Relaxed structures from a DFT study of interstitial Si at the C core of the basal 30° Shockley partial in SiC (P63mc)

They can include metastable forms and reference structures, such as a clean host or a free molecule. Learned potentials proposed many of the starting structures, and made any amorphous part.

The defect in the dipole's cell (C448Si449, charge +2, net moment 2 μB), relaxed in r2SCAN:
897
Lattice="19.1785 -20.1684 -0.681 18.2296 20.1684 0.7312 0 0 12.3107" pbc="T T T"
Si 20.827 -2.202 0.138
C 15.452 -0.342 0.081
Si 11.856 0.281 0.104
C 17.264 -17.958 0.185
Si 20.828 -17.333 0.189
C 20.882 -15.443 0.244
C 20.904 -5.356 0.245
Si 19.115 -4.734 0.234
C 19.065 -2.838 0.165
C 24.435 -2.801 0.188
Si 15.522 -2.231 0.201
Si 26.209 -2.143 0.202
C 15.548 -15.435 0.281
Si 19.109 -14.81 0.255
C 19.138 -12.915 0.288
C 24.496 -12.923 0.309
Si 15.584 -12.29 0.324
Si 20.923 -12.291 0.288
C 15.593 -10.407 0.326
C 20.932 -10.399 0.3
Si 17.372 -9.777 0.302
Si 22.714 -9.764 0.32
C 17.368 -7.885 0.286
C 22.709 -7.862 0.315
Si 15.591 -7.271 0.304
Si 20.923 -7.248 0.284
C 15.576 -5.386 0.279
Si 13.801 -4.774 0.327
Si 24.475 -4.7 0.278
C 13.773 -2.886 0.291
C 13.803 -12.903 0.363
C 10.255 -10.389 0.43
C 26.286 -10.402 0.377
Si 12.036 -9.778 0.38
Si 28.069 -9.768 0.441
C 12.033 -7.897 0.366
Si 10.256 -7.285 0.425
Si 26.285 -7.215 0.387
C 10.254 -5.409 0.437
C 26.282 -5.3 0.356
C 10.253 -0.497 0.434
C 28.067 -7.855 0.469
Si 8.478 -4.785 0.517
Si 29.896 -4.702 0.535
Si 10.245 -2.323 0.466
C 31.672 -5.351 0.588
C 8.486 -2.911 0.575
C 29.937 -2.801 0.592
C 3.22 -2.843 0.665
Si 4.997 -2.218 0.656
Si 31.753 -2.194 0.68
C 5.081 -0.324 0.737
C 31.875 -0.297 0.825
Si 3.324 0.314 0.766
Si 8.637 0.275 0.75
Si 35.415 0.32 0.83
Si 30.144 0.347 0.896
C 3.419 2.203 0.867
Si 7.033 2.805 0.937
C 8.824 2.143 0.995
C 30.199 2.244 1.018
Si 33.738 2.846 0.954
C 7.079 4.696 0.989
Si 5.293 5.345 0.959
Si 7.107 7.863 1.032
Si 28.481 2.976 1.139
Si 10.694 5.305 1.104
Si 32.016 5.376 1.066
C 10.687 7.216 1.11
C 12.501 4.7 1.222
C 28.487 4.829 1.162
Si 26.707 5.425 1.241
C 26.706 7.3 1.232
Si 12.47 7.857 1.19
Si 28.484 7.906 1.173
C 12.463 9.755 1.204
Si 24.924 10.403 1.231
C 24.93 12.286 1.229
Si 12.472 12.92 1.239
C 24.999 2.254 1.32
Si 12.544 2.815 1.296
C 17.864 4.724 1.35
C 23.18 4.754 1.321
Si 16.076 5.35 1.314
Si 21.4 5.374 1.339
C 16.05 7.244 1.27
C 21.382 7.265 1.305
Si 17.826 7.875 1.295
Si 23.15 7.899 1.283
C 17.816 9.763 1.286
C 23.148 9.778 1.266
Si 14.248 10.388 1.252
Si 19.594 10.398 1.289
C 14.252 12.289 1.274
C 19.602 12.292 1.298
Si 17.825 12.913 1.304
Si 23.156 12.911 1.272
C 17.85 14.804 1.336
C 23.175 14.795 1.305
Si 16.079 15.436 1.332
Si 21.408 15.432 1.338
Si 25.074 0.356 1.448
C 14.356 2.19 1.395
C 19.709 2.214 1.428
Si 17.92 2.837 1.422
Si 23.221 2.868 1.374
C 16.127 17.333 1.392
Si 17.918 17.963 1.413
C 23.349 -0.297 1.535
Si 19.818 0.32 1.542
C 17.994 19.858 1.491
C 12.802 -0.375 1.612
C 18.073 -0.324 1.583
Si 14.528 0.299 1.576
C 19.925 -17.96 1.714
Si 18.162 -17.329 1.733
C 16.41 -2.852 1.743
C 21.738 -2.824 1.699
Si 18.166 -2.213 1.693
Si 23.505 -2.184 1.693
C 18.21 -15.441 1.789
Si 16.444 -14.806 1.82
Si 21.783 -14.811 1.793
C 21.813 -12.914 1.825
Si 18.251 -12.292 1.832
Si 23.6 -12.291 1.845
C 18.26 -10.404 1.84
Si 20.04 -9.77 1.837
C 20.035 -7.874 1.825
Si 18.254 -7.258 1.819
C 18.235 -5.369 1.785
C 23.586 -5.335 1.82
Si 16.454 -4.747 1.8
Si 21.788 -4.721 1.777
C 27.207 -2.721 1.816
Si 12.874 -2.256 1.814
C 16.468 -12.914 1.853
Si 12.923 -12.276 1.914
C 12.927 -10.399 1.91
C 23.608 -10.394 1.865
Si 14.706 -9.778 1.869
Si 25.392 -9.759 1.907
C 14.701 -7.89 1.851
C 25.389 -7.847 1.915
Si 12.923 -7.28 1.891
Si 23.599 -7.233 1.859
C 12.913 -5.399 1.879
Si 27.192 -4.659 1.901
Si 9.362 -9.773 1.978
C 9.362 -7.895 1.968
Si 7.588 -7.273 2.031
Si 28.966 -7.227 2.025
C 28.976 -5.319 2.043
Si 11.139 -4.783 1.964
C 11.127 -2.893 1.989
C 7.598 -5.394 2.061
Si 5.832 -4.748 2.113
Si 7.635 -2.239 2.14
Si 29.051 -2.164 2.133
Si 32.581 -4.726 2.151
C 5.864 -2.857 2.175
C 32.63 -2.827 2.217
Si 2.344 -2.208 2.215
C 7.711 -0.349 2.245
Si 34.43 -2.203 2.259
C 2.42 -0.313 2.289
Si 0.663 0.319 2.31
Si 5.968 0.302 2.294
C 29.274 -0.293 2.44
C 34.517 -0.308 2.357
Si 32.765 0.329 2.389
Si 27.639 0.552 2.353
C 6.097 2.19 2.439
Si 4.324 2.831 2.425
C 32.843 2.219 2.488
C 4.381 4.721 2.481
Si 7.991 5.32 2.55
Si 9.775 2.748 2.591
Si 31.096 2.865 2.556
C 9.786 4.659 2.609
C 31.122 4.751 2.611
C 8.003 7.228 2.577
Si 9.788 7.854 2.64
C 27.62 2.37 2.705
Si 29.37 5.422 2.691
C 13.372 7.233 2.743
C 29.374 7.297 2.704
C 9.785 9.758 2.669
Si 11.568 10.391 2.735
C 11.628 2.164 2.794
Si 25.852 2.925 2.825
C 25.826 4.793 2.799
Si 13.391 5.336 2.775
Si 24.051 5.4 2.844
C 18.719 7.253 2.842
C 24.041 7.284 2.82
Si 15.152 7.865 2.798
Si 20.49 7.885 2.842
Si 25.814 7.906 2.777
C 15.142 9.757 2.797
C 20.484 9.77 2.827
C 25.814 9.78 2.761
Si 16.924 10.392 2.822
Si 22.259 10.404 2.809
C 11.569 12.299 2.763
C 16.93 12.289 2.838
C 22.266 12.292 2.813
Si 15.152 12.912 2.824
Si 20.492 12.915 2.838
C 22.36 2.23 2.934
Si 15.235 2.824 2.936
C 15.185 4.712 2.852
C 20.526 4.735 2.89
Si 18.743 5.36 2.883
C 15.176 14.806 2.856
C 20.515 14.802 2.87
Si 18.746 15.435 2.885
C 18.792 17.33 2.942
C 26.064 -0.246 3.009
Si 11.859 0.282 3.012
C 17.035 2.203 2.97
Si 20.576 2.848 2.952
C 15.411 -0.334 3.145
C 20.713 -0.313 3.102
Si 17.157 0.309 3.098
Si 22.456 0.337 3.055
C 19.063 -2.837 3.245
Si 20.826 -2.202 3.218
C 17.265 -17.958 3.263
Si 20.826 -17.33 3.267
C 20.88 -15.441 3.322
Si 19.108 -14.809 3.333
C 20.903 -5.355 3.324
Si 19.114 -4.733 3.312
C 24.453 -2.788 3.264
Si 15.509 -2.223 3.269
Si 26.238 -2.124 3.283
C 15.549 -15.435 3.358
C 13.804 -12.904 3.442
C 19.137 -12.914 3.366
C 24.492 -12.918 3.386
Si 15.585 -12.29 3.401
Si 20.922 -12.29 3.366
Si 26.282 -12.301 3.428
C 15.593 -10.406 3.402
C 20.931 -10.398 3.378
Si 17.372 -9.776 3.38
Si 22.713 -9.764 3.398
C 12.034 -7.894 3.44
C 17.367 -7.884 3.363
C 22.708 -7.862 3.394
Si 15.59 -7.269 3.379
Si 20.922 -7.247 3.362
C 15.575 -5.385 3.353
C 26.285 -5.3 3.432
Si 13.801 -4.768 3.391
Si 24.482 -4.693 3.355
C 13.766 -2.881 3.351
C 10.255 -10.388 3.509
C 26.285 -10.399 3.455
Si 12.036 -9.777 3.455
Si 28.069 -9.769 3.519
C 28.067 -7.856 3.546
Si 10.253 -7.29 3.494
Si 26.286 -7.215 3.464
C 10.25 -5.418 3.502
Si 10.264 -2.238 3.548
Si 8.487 -4.769 3.59
Si 29.895 -4.706 3.616
C 31.672 -5.353 3.667
C 8.502 -2.875 3.652
C 3.212 -2.844 3.74
C 29.937 -2.806 3.68
Si 4.984 -2.215 3.726
C 10.309 -0.355 3.726
Si 31.751 -2.192 3.764
C 5.057 -0.322 3.809
Si 3.31 0.317 3.842
Si 8.607 0.293 3.796
C 31.864 -0.296 3.921
Si 35.42 0.32 3.908
C 3.415 2.206 3.945
Si 30.122 0.356 3.977
Si 7.011 2.819 4.007
Si 33.74 2.847 4.031
Si 5.286 5.351 4.035
C 8.787 2.167 4.056
C 30.209 2.241 4.102
C 7.067 4.707 4.065
Si 32.018 5.377 4.143
Si 28.488 2.936 4.217
C 28.484 4.804 4.246
Si 10.684 5.309 4.179
C 10.684 7.218 4.188
Si 12.506 2.808 4.348
C 12.487 4.693 4.295
Si 26.71 5.419 4.318
C 16.048 7.24 4.349
C 26.707 7.296 4.31
Si 12.468 7.851 4.269
Si 28.484 7.908 4.252
C 12.463 9.751 4.283
C 23.148 9.777 4.343
Si 14.247 10.387 4.33
Si 24.923 10.4 4.306
C 24.927 12.282 4.303
Si 12.472 12.919 4.317
Si 23.154 12.91 4.348
C 25.002 2.266 4.395
Si 23.221 2.871 4.449
C 17.861 4.722 4.428
C 23.181 4.755 4.399
Si 16.071 5.344 4.392
Si 21.401 5.375 4.416
C 21.382 7.265 4.383
Si 17.824 7.874 4.374
Si 23.15 7.898 4.36
C 17.815 9.762 4.364
Si 19.593 10.398 4.367
C 14.252 12.288 4.352
C 19.602 12.291 4.376
Si 17.825 12.913 4.382
C 17.851 14.803 4.414
C 23.171 14.793 4.379
Si 16.08 15.435 4.41
Si 21.404 15.432 4.414
Si 25.121 0.382 4.507
C 14.327 2.19 4.475
C 19.703 2.213 4.505
Si 17.912 2.834 4.499
C 16.129 17.332 4.471
Si 17.919 17.963 4.491
C 12.793 -0.384 4.635
C 23.383 -0.29 4.606
Si 19.803 0.319 4.619
C 17.998 19.858 4.569
C 18.05 -0.325 4.66
Si 14.487 0.299 4.661
C 19.925 -17.96 4.794
Si 18.162 -17.329 4.812
C 16.401 -2.852 4.815
C 21.744 -2.82 4.775
Si 18.158 -2.213 4.768
Si 23.514 -2.179 4.767
C 18.21 -15.44 4.867
Si 16.444 -14.805 4.898
Si 21.782 -14.81 4.871
C 16.468 -12.913 4.931
C 21.812 -12.913 4.903
Si 18.25 -12.291 4.911
Si 23.6 -12.291 4.924
C 18.26 -10.404 4.917
C 23.608 -10.394 4.943
Si 14.707 -9.779 4.946
Si 20.04 -9.77 4.915
C 14.705 -7.893 4.928
C 20.033 -7.874 4.903
Si 18.252 -7.258 4.896
Si 23.6 -7.232 4.935
C 18.231 -5.369 4.862
C 23.588 -5.334 4.894
Si 16.45 -4.746 4.874
Si 21.79 -4.719 4.854
C 27.2 -2.732 4.899
Si 12.872 -2.245 4.873
Si 12.923 -12.274 4.991
C 12.927 -10.396 4.987
Si 25.392 -9.76 4.986
C 9.364 -7.887 5.047
C 25.389 -7.847 4.993
Si 12.93 -7.286 4.965
C 12.924 -5.409 4.951
Si 11.152 -4.823 5.01
Si 27.19 -4.666 4.978
C 11.149 -2.964 5.008
Si 9.364 -9.77 5.057
Si 7.585 -7.278 5.101
Si 28.966 -7.23 5.104
C 7.589 -5.402 5.123
C 28.974 -5.323 5.121
Si 5.824 -4.751 5.185
Si 32.583 -4.728 5.228
C 5.844 -2.861 5.244
Si 7.599 -2.235 5.198
Si 29.025 -2.166 5.206
C 32.634 -2.829 5.295
Si 2.345 -2.208 5.294
Si 34.433 -2.204 5.337
C 7.663 -0.342 5.299
C 2.42 -0.312 5.372
C 34.524 -0.308 5.435
Si 0.663 0.318 5.391
Si 5.94 0.308 5.362
Si 11.254 0.268 5.372
C 29.169 -0.268 5.484
Si 32.775 0.331 5.461
C 6.093 2.193 5.518
Si 4.322 2.834 5.505
C 32.848 2.22 5.567
Si 9.719 2.784 5.649
Si 31.104 2.869 5.632
C 4.38 4.723 5.56
Si 7.978 5.33 5.626
C 9.763 4.676 5.685
C 31.125 4.753 5.688
C 7.997 7.233 5.654
Si 9.786 7.85 5.72
C 9.784 9.755 5.748
C 11.503 2.114 5.794
C 27.595 2.361 5.781
Si 29.372 5.423 5.763
C 13.367 7.217 5.822
C 29.374 7.297 5.78
C 25.815 9.782 5.838
Si 11.567 10.389 5.812
C 11.569 12.298 5.841
Si 25.83 2.934 5.907
C 15.18 4.7 5.93
C 25.823 4.797 5.879
Si 13.381 5.31 5.851
Si 24.048 5.404 5.922
C 18.719 7.252 5.919
C 24.041 7.285 5.898
Si 15.148 7.858 5.875
Si 20.49 7.885 5.919
Si 25.815 7.907 5.854
C 15.14 9.752 5.875
C 20.484 9.77 5.904
Si 16.922 10.39 5.9
Si 22.259 10.403 5.887
C 16.93 12.287 5.915
C 22.267 12.292 5.891
Si 15.151 12.911 5.901
Si 20.492 12.914 5.916
C 15.177 14.804 5.934
C 20.515 14.802 5.948
Si 27.617 0.552 5.997
C 17.025 2.198 6.046
C 22.36 2.23 6.009
Si 15.221 2.81 6.008
Si 20.574 2.848 6.028
C 20.526 4.735 5.966
Si 18.742 5.359 5.958
Si 18.746 15.435 5.963
C 18.792 17.33 6.021
C 25.993 -0.277 6.097
Si 22.461 0.338 6.123
C 15.38 -0.347 6.227
C 20.715 -0.314 6.171
Si 17.137 0.306 6.18
C 17.265 -17.958 6.342
Si 20.827 -17.331 6.346
C 19.061 -2.838 6.319
C 24.443 -2.797 6.345
Si 15.513 -2.229 6.344
Si 20.826 -2.202 6.293
C 15.549 -15.435 6.437
C 20.881 -15.441 6.4
Si 19.109 -14.809 6.411
C 19.138 -12.915 6.444
Si 20.922 -12.29 6.444
C 17.365 -7.883 6.441
Si 20.922 -7.247 6.439
C 15.57 -5.382 6.431
C 20.903 -5.355 6.399
Si 19.113 -4.734 6.388
Si 24.478 -4.7 6.433
C 13.758 -2.868 6.431
Si 26.222 -2.156 6.367
C 13.803 -12.903 6.519
C 24.494 -12.923 6.464
Si 15.585 -12.289 6.479
Si 26.283 -12.304 6.509
C 15.592 -10.405 6.481
C 20.932 -10.399 6.456
C 26.285 -10.401 6.534
Si 12.036 -9.775 6.533
Si 17.371 -9.776 6.458
Si 22.714 -9.764 6.476
C 12.034 -7.888 6.518
C 22.708 -7.861 6.471
Si 15.588 -7.268 6.457
Si 26.285 -7.217 6.543
C 26.283 -5.302 6.511
Si 13.797 -4.768 6.466
Si 10.159 -2.443 6.453
C 10.142 -0.578 6.521
C 10.256 -10.387 6.586
Si 28.069 -9.77 6.598
C 28.067 -7.857 6.625
Si 10.254 -7.284 6.576
C 10.25 -5.395 6.582
C 31.671 -5.352 6.744
Si 8.451 -4.811 6.663
Si 29.895 -4.706 6.69
C 8.433 -2.943 6.712
C 29.935 -2.801 6.747
C 3.216 -2.844 6.821
Si 4.99 -2.217 6.809
Si 31.752 -2.197 6.835
C 5.066 -0.323 6.897
Si 3.315 0.315 6.926
Si 8.54 0.261 6.857
C 31.868 -0.299 6.98
Si 35.418 0.32 6.989
Si 30.146 0.358 7.044
C 3.417 2.205 7.025
C 8.814 2.126 7.14
Si 7.021 2.804 7.093
Si 33.74 2.846 7.111
C 7.075 4.695 7.144
Si 5.29 5.345 7.115
C 30.205 2.245 7.174
Si 32.018 5.377 7.222
Si 28.492 2.97 7.298
C 28.485 4.82 7.318
Si 10.686 5.288 7.254
C 10.686 7.204 7.266
Si 12.467 7.847 7.342
Si 28.485 7.908 7.329
Si 12.488 2.688 7.418
C 12.473 4.62 7.359
Si 26.706 5.425 7.398
C 16.049 7.236 7.424
C 26.707 7.299 7.388
Si 23.151 7.899 7.438
C 12.462 9.748 7.359
C 17.815 9.761 7.441
C 23.148 9.778 7.421
Si 14.245 10.384 7.407
Si 19.593 10.397 7.444
Si 24.924 10.402 7.384
C 14.251 12.287 7.43
C 24.929 12.285 7.382
Si 12.472 12.918 7.395
Si 23.155 12.909 7.427
C 14.316 2.147 7.544
C 24.994 2.259 7.476
Si 23.214 2.871 7.529
C 17.861 4.72 7.503
C 23.18 4.755 7.477
Si 16.071 5.34 7.464
Si 21.4 5.375 7.494
C 21.382 7.265 7.46
Si 17.824 7.872 7.45
C 19.601 12.291 7.454
Si 17.825 12.912 7.46
C 17.851 14.803 7.492
C 23.173 14.794 7.458
Si 16.079 15.435 7.489
Si 21.405 15.431 7.493
C 16.129 17.332 7.55
Si 25.072 0.37 7.611
C 19.702 2.212 7.579
Si 17.911 2.832 7.572
Si 17.919 17.962 7.57
C 18.054 -0.328 7.727
C 23.356 -0.298 7.69
Si 14.45 0.266 7.737
Si 19.805 0.318 7.69
C 17.997 19.858 7.65
Si 18.158 -2.216 7.845
Si 23.507 -2.186 7.849
C 19.927 -17.96 7.872
Si 18.164 -17.329 7.89
C 18.211 -15.44 7.945
Si 21.784 -14.813 7.949
C 18.232 -5.37 7.939
Si 21.788 -4.721 7.932
C 16.398 -2.855 7.896
C 21.739 -2.824 7.852
Si 16.445 -14.805 7.976
C 16.469 -12.914 8.009
C 21.814 -12.915 7.981
Si 18.251 -12.292 7.988
Si 23.602 -12.294 8.002
C 18.26 -10.405 7.994
C 23.608 -10.396 8.021
Si 14.705 -9.777 8.024
Si 20.04 -9.771 7.992
C 14.699 -7.885 8.006
C 20.034 -7.874 7.98
Si 12.922 -7.277 8.045
Si 18.253 -7.259 7.974
Si 23.599 -7.233 8.014
C 12.911 -5.382 8.036
C 23.586 -5.335 7.974
Si 16.45 -4.75 7.955
C 27.202 -2.73 7.977
Si 12.976 -2.339 8.033
Si 11.031 -0.828 7.961
Si 12.923 -12.275 8.069
C 12.926 -10.396 8.064
Si 9.364 -9.77 8.134
Si 25.392 -9.761 8.064
C 9.365 -7.887 8.124
C 25.389 -7.849 8.071
Si 11.136 -4.794 8.104
Si 27.19 -4.668 8.058
C 11.116 -2.84 8.097
C 12.777 -0.476 8.075
Si 7.584 -7.281 8.187
Si 28.966 -7.229 8.181
C 7.591 -5.405 8.218
C 28.975 -5.32 8.198
Si 5.826 -4.753 8.268
Si 32.581 -4.726 8.307
C 5.859 -2.862 8.329
Si 7.622 -2.249 8.296
Si 29.038 -2.177 8.282
C 32.628 -2.826 8.373
Si 2.347 -2.208 8.373
Si 34.429 -2.204 8.415
C 7.701 -0.359 8.402
C 2.424 -0.313 8.453
C 34.512 -0.307 8.513
Si 0.666 0.318 8.47
Si 5.963 0.297 8.454
Si 32.759 0.331 8.546
C 29.227 -0.287 8.561
Si 27.61 0.55 8.646
C 6.103 2.183 8.601
C 32.842 2.219 8.644
Si 4.328 2.828 8.584
C 4.384 4.718 8.639
Si 31.098 2.868 8.716
Si 7.994 5.309 8.705
C 8.004 7.22 8.732
Si 9.782 2.727 8.762
C 9.79 4.64 8.767
C 31.122 4.752 8.766
Si 29.369 5.421 8.848
Si 9.789 7.847 8.796
C 9.785 9.753 8.825
C 27.606 2.36 8.854
Si 13.382 5.301 8.911
C 13.366 7.21 8.889
C 29.373 7.296 8.858
Si 15.147 7.856 8.949
Si 25.815 7.908 8.933
C 25.815 9.783 8.916
Si 11.568 10.388 8.889
C 11.569 12.297 8.918
C 11.644 2.142 9.03
Si 25.834 2.93 8.988
C 15.181 4.695 8.998
C 20.525 4.735 9.043
C 25.824 4.795 8.955
Si 18.742 5.359 9.034
Si 24.048 5.403 9
C 18.719 7.252 8.996
C 24.041 7.285 8.975
Si 20.49 7.885 8.996
C 15.139 9.751 8.951
C 20.484 9.77 8.982
Si 16.921 10.389 8.977
Si 22.259 10.404 8.965
C 16.929 12.287 8.993
C 22.267 12.292 8.969
Si 15.151 12.911 8.979
Si 20.492 12.914 8.994
C 15.176 14.805 9.011
C 20.516 14.802 9.026
Si 18.747 15.435 9.041
C 17.03 2.196 9.119
C 22.355 2.23 9.086
Si 15.226 2.806 9.078
Si 20.573 2.848 9.103
C 18.794 17.329 9.099
C 20.706 -0.314 9.245
C 26.048 -0.254 9.173
Si 17.154 0.303 9.247
Si 22.447 0.337 9.206
C 15.405 -0.347 9.298
C 17.265 -17.958 9.418
Si 20.829 -17.333 9.424
C 19.06 -2.839 9.396
C 24.45 -2.79 9.421
Si 15.524 -2.235 9.44
Si 20.823 -2.203 9.37
Si 26.234 -2.139 9.449
C 15.549 -15.435 9.514
C 20.882 -15.443 9.478
Si 19.11 -14.81 9.489
C 19.138 -12.915 9.522
C 24.498 -12.926 9.542
Si 20.923 -12.291 9.522
C 20.932 -10.4 9.534
Si 17.373 -9.779 9.535
C 17.369 -7.887 9.519
C 22.708 -7.863 9.549
Si 15.593 -7.277 9.537
Si 20.922 -7.248 9.517
C 15.58 -5.396 9.512
C 20.902 -5.356 9.477
Si 19.113 -4.735 9.466
Si 24.48 -4.696 9.512
C 13.804 -12.903 9.596
Si 15.585 -12.29 9.556
C 15.593 -10.405 9.557
C 26.286 -10.404 9.611
Si 12.036 -9.775 9.611
Si 22.713 -9.765 9.554
C 12.035 -7.89 9.595
Si 26.285 -7.217 9.62
C 26.283 -5.303 9.589
Si 13.807 -4.8 9.576
C 13.785 -2.929 9.564
C 10.32 -0.498 9.596
Si 11.972 0.357 9.61
C 10.255 -10.386 9.663
Si 28.069 -9.77 9.674
C 28.067 -7.857 9.701
Si 10.258 -7.281 9.65
C 10.259 -5.391 9.659
Si 8.474 -4.789 9.75
C 31.67 -5.35 9.821
Si 29.893 -4.703 9.771
C 8.481 -2.906 9.81
C 29.929 -2.797 9.833
Si 10.228 -2.346 9.786
C 3.219 -2.844 9.899
Si 4.995 -2.219 9.89
Si 31.744 -2.192 9.917
Si 8.657 0.254 9.946
C 5.077 -0.326 9.979
Si 3.322 0.314 10.006
C 31.841 -0.293 10.068
Si 35.418 0.321 10.063
C 3.421 2.202 10.103
Si 30.096 0.365 10.151
C 8.833 2.122 10.229
Si 7.037 2.795 10.17
Si 33.739 2.847 10.188
C 7.083 4.688 10.222
Si 5.296 5.34 10.192
C 30.198 2.246 10.254
Si 10.692 5.3 10.338
Si 32.018 5.377 10.299
C 10.685 7.21 10.344
Si 7.108 7.86 10.266
Si 28.474 2.937 10.389
C 28.48 4.804 10.396
Si 12.47 7.846 10.418
Si 28.484 7.909 10.406
C 12.463 9.748 10.434
C 12.502 4.703 10.464
Si 16.071 5.342 10.539
Si 26.707 5.422 10.476
C 16.047 7.238 10.5
C 21.381 7.265 10.538
C 26.707 7.298 10.465
Si 17.824 7.873 10.527
Si 23.15 7.899 10.516
C 17.815 9.762 10.518
C 23.148 9.778 10.498
Si 14.246 10.385 10.484
Si 19.593 10.398 10.522
Si 24.923 10.401 10.464
C 14.251 12.288 10.507
C 19.602 12.291 10.531
C 24.928 12.282 10.463
Si 12.471 12.92 10.472
Si 17.825 12.913 10.537
Si 23.155 12.909 10.506
C 23.173 14.793 10.538
C 14.359 2.185 10.637
C 24.993 2.263 10.55
Si 12.553 2.835 10.56
Si 17.915 2.833 10.648
Si 23.216 2.87 10.605
C 17.861 4.721 10.579
C 23.179 4.756 10.554
Si 21.399 5.375 10.571
C 17.851 14.803 10.569
Si 16.08 15.435 10.566
Si 21.406 15.431 10.571
C 16.129 17.332 10.626
Si 17.919 17.962 10.647
C 23.36 -0.29 10.75
Si 25.097 0.374 10.677
C 19.705 2.213 10.657
C 17.997 19.858 10.725
C 18.063 -0.326 10.806
Si 14.562 0.293 10.849
Si 19.81 0.319 10.768
C 19.926 -17.961 10.948
C 21.739 -2.822 10.928
Si 18.166 -2.214 10.925
Si 23.506 -2.178 10.922
Si 18.163 -17.33 10.967
C 18.211 -15.441 11.022
Si 21.786 -14.813 11.026
C 18.235 -5.371 11.018
C 23.586 -5.336 11.049
Si 16.455 -4.752 11.035
Si 21.788 -4.72 11.009
C 16.412 -2.856 10.979
C 12.858 -0.376 11.021
Si 16.444 -14.806 11.053
C 16.468 -12.914 11.086
C 21.815 -12.916 11.058
Si 12.923 -12.274 11.146
Si 18.251 -12.293 11.066
Si 23.603 -12.294 11.079
C 12.927 -10.397 11.142
C 18.26 -10.405 11.073
C 23.609 -10.396 11.098
Si 14.708 -9.781 11.103
Si 20.04 -9.771 11.07
Si 25.393 -9.761 11.141
C 14.705 -7.895 11.085
C 20.035 -7.875 11.058
C 25.389 -7.848 11.148
Si 12.927 -7.293 11.129
Si 18.254 -7.26 11.052
Si 23.6 -7.234 11.09
C 12.921 -5.421 11.122
Si 27.189 -4.665 11.136
C 27.196 -2.734 11.055
Si 12.889 -2.269 11.085
Si 9.365 -9.768 11.211
C 9.367 -7.883 11.201
Si 11.152 -4.815 11.202
C 11.153 -2.947 11.231
Si 7.587 -7.276 11.263
Si 28.966 -7.229 11.258
C 7.596 -5.399 11.291
C 28.974 -5.321 11.277
Si 5.831 -4.751 11.346
Si 32.582 -4.726 11.383
C 5.862 -2.86 11.408
C 32.631 -2.828 11.447
Si 7.63 -2.246 11.386
Si 29.02 -2.153 11.369
Si 2.348 -2.208 11.451
Si 34.43 -2.203 11.49
C 7.744 -0.357 11.47
C 2.424 -0.314 11.528
Si 0.665 0.318 11.546
Si 5.988 0.298 11.528
C 34.517 -0.307 11.585
Si 32.767 0.332 11.615
C 29.153 -0.26 11.651
C 6.112 2.183 11.677
C 32.842 2.221 11.72
Si 4.333 2.826 11.66
C 4.387 4.717 11.715
Si 9.788 2.737 11.836
Si 31.096 2.868 11.791
C 9.791 4.65 11.845
C 31.122 4.753 11.842
Si 7.996 5.313 11.784
C 8.005 7.223 11.81
C 27.587 2.374 11.931
Si 29.37 5.424 11.918
C 29.374 7.298 11.932
Si 9.789 7.851 11.874
C 9.785 9.755 11.902
C 25.818 4.8 12.033
Si 13.399 5.343 12.01
C 13.374 7.236 11.976
Si 15.154 7.866 12.029
Si 25.814 7.908 12.011
C 15.143 9.757 12.029
C 25.816 9.783 11.994
Si 11.568 10.389 11.966
Si 22.259 10.403 12.043
C 11.569 12.298 11.995
C 22.267 12.292 12.047
C 11.634 2.155 12.068
Si 25.832 2.934 12.059
C 15.191 4.713 12.084
C 20.525 4.735 12.121
Si 18.742 5.359 12.113
Si 24.046 5.405 12.078
C 18.718 7.253 12.073
C 24.04 7.287 12.053
Si 20.49 7.885 12.074
C 20.484 9.77 12.06
Si 16.924 10.393 12.055
C 16.93 12.289 12.07
Si 15.151 12.912 12.056
Si 20.493 12.915 12.072
C 15.177 14.805 12.088
C 20.516 14.802 12.104
Si 18.747 15.435 12.118
C 25.949 -0.285 12.214
C 17.046 2.203 12.202
C 22.36 2.23 12.165
Si 15.251 2.827 12.17
Si 20.576 2.848 12.183
C 18.794 17.33 12.176
C 20.714 -0.313 12.326
Si 17.184 0.309 12.337
Si 22.458 0.337 12.278
Si 27.587 0.556 12.29
